Relaxed structures: Ta(110) on MgO(110) (rock salt structure)

The metal film is strained to fit the substrate, and the learned potential PET-MAD placed it. DFT then relaxed the substrate's upper half and the film's two nearest planes, with the rest of the film rigid.

The substrate's slab alone (42 Mg and 42 O atoms), relaxed in r2SCAN+rVV10:
84
Lattice="2.9665 8.3904 0 -8.8994 4.1952 0 0 0 27.6389" pbc="T T F"
O -2.969 2.1 5.5
O -0.003 2.1 5.5
O -5.936 6.295 5.5
O -2.969 6.295 5.5
O -0.003 6.295 5.5
O -5.936 10.49 5.5
O -2.969 10.49 5.5
Mg -5.935 4.195 5.569
Mg -2.969 4.195 5.569
Mg -0.002 4.195 5.569
Mg -5.935 8.39 5.569
Mg -2.969 8.39 5.569
Mg -0.002 8.39 5.569
Mg 2.964 8.39 5.569
Mg -4.451 2.097 6.87
Mg -1.484 2.097 6.87
O -7.418 4.196 6.916
O -4.452 4.196 6.916
O -1.485 4.196 6.916
O 1.481 4.196 6.916
Mg -7.417 6.293 6.87
Mg -4.451 6.293 6.87
Mg -1.484 6.293 6.87
Mg 1.482 6.293 6.87
O -4.452 8.391 6.916
O -1.485 8.391 6.916
O 1.481 8.391 6.916
Mg -4.451 10.488 6.87
Mg 0 0 8.44
O -2.966 2.098 8.44
O 0 2.098 8.44
Mg -5.933 4.195 8.44
Mg -2.966 4.195 8.44
Mg 0 4.195 8.44
O -5.933 6.293 8.44
O -2.966 6.293 8.44
O 0 6.293 8.44
Mg -5.933 8.39 8.44
Mg -2.967 8.39 8.44
Mg 0 8.39 8.44
O -5.933 10.488 8.44
O -2.966 10.488 8.44
Mg -4.451 2.098 9.87
Mg -1.484 2.098 9.87
O -7.417 4.195 9.888
O -4.451 4.195 9.888
O -1.484 4.195 9.888
O 1.482 4.195 9.888
Mg -7.417 6.293 9.87
Mg -4.451 6.293 9.87
Mg -1.484 6.293 9.87
Mg 1.482 6.293 9.87
O -4.451 8.39 9.888
O -1.484 8.39 9.888
O 1.482 8.39 9.888
Mg -4.451 10.488 9.87
O -2.968 2.097 11.402
O -0.002 2.098 11.402
O -5.935 6.293 11.402
O -2.968 6.293 11.402
O -0.002 6.293 11.402
O -5.935 10.488 11.402
O -2.968 10.488 11.402
Mg -0.002 0 11.456
Mg -5.935 4.195 11.456
Mg -2.968 4.195 11.456
Mg -0.002 4.195 11.456
Mg -5.935 8.39 11.456
Mg -2.968 8.39 11.456
Mg -0.002 8.39 11.456
Mg -4.452 2.098 12.739
Mg -1.485 2.098 12.739
Mg -7.418 6.293 12.739
Mg -4.452 6.293 12.739
Mg -1.485 6.293 12.739
Mg 1.481 6.293 12.739
Mg -4.452 10.488 12.739
O -7.418 4.195 12.82
O -4.452 4.195 12.82
O -1.485 4.195 12.82
O 1.481 4.195 12.82
O -4.452 8.39 12.82
O -1.485 8.39 12.82
O 1.481 8.39 12.82

The strained film alone (44 Ta atoms), relaxed in r2SCAN+rVV10:
44
Lattice="2.9665 8.3904 0 -8.8994 4.1952 0 0 0 27.6389" pbc="T T F"
Ta -2.019 1.286 15.372
Ta 0.408 2.812 15.372
Ta -4.176 3.193 15.372
Ta -1.749 4.719 15.372
Ta -6.334 5.1 15.372
Ta 0.678 6.244 15.372
Ta -3.906 6.626 15.372
Ta -1.479 8.151 15.372
Ta -6.064 8.533 15.372
Ta -3.637 10.058 15.372
Ta -5.794 11.965 15.372
Ta 0.275 1.096 17.541
Ta -1.882 3.003 17.541
Ta -6.467 3.384 17.541
Ta 0.545 4.528 17.541
Ta -4.04 4.909 17.541
Ta -1.613 6.435 17.541
Ta -6.197 6.816 17.541
Ta 0.814 7.96 17.541
Ta -3.77 8.342 17.541
Ta -1.343 9.867 17.541
Ta -5.928 10.249 17.541
Ta -2.017 1.286 19.809
Ta 0.41 2.812 19.809
Ta -4.175 3.193 19.809
Ta -1.748 4.719 19.809
Ta -6.332 5.1 19.809
Ta 0.68 6.244 19.809
Ta -3.905 6.626 19.809
Ta -1.478 8.151 19.809
Ta -6.062 8.533 19.809
Ta -3.635 10.058 19.809
Ta -5.793 11.965 19.809
Ta 0.275 1.096 22.14
Ta -1.882 3.003 22.14
Ta -6.467 3.384 22.14
Ta 0.545 4.528 22.14
Ta -4.04 4.909 22.14
Ta -1.613 6.435 22.14
Ta -6.197 6.816 22.14
Ta 0.814 7.961 22.14
Ta -3.77 8.342 22.14
Ta -1.343 9.867 22.14
Ta -5.928 10.249 22.14
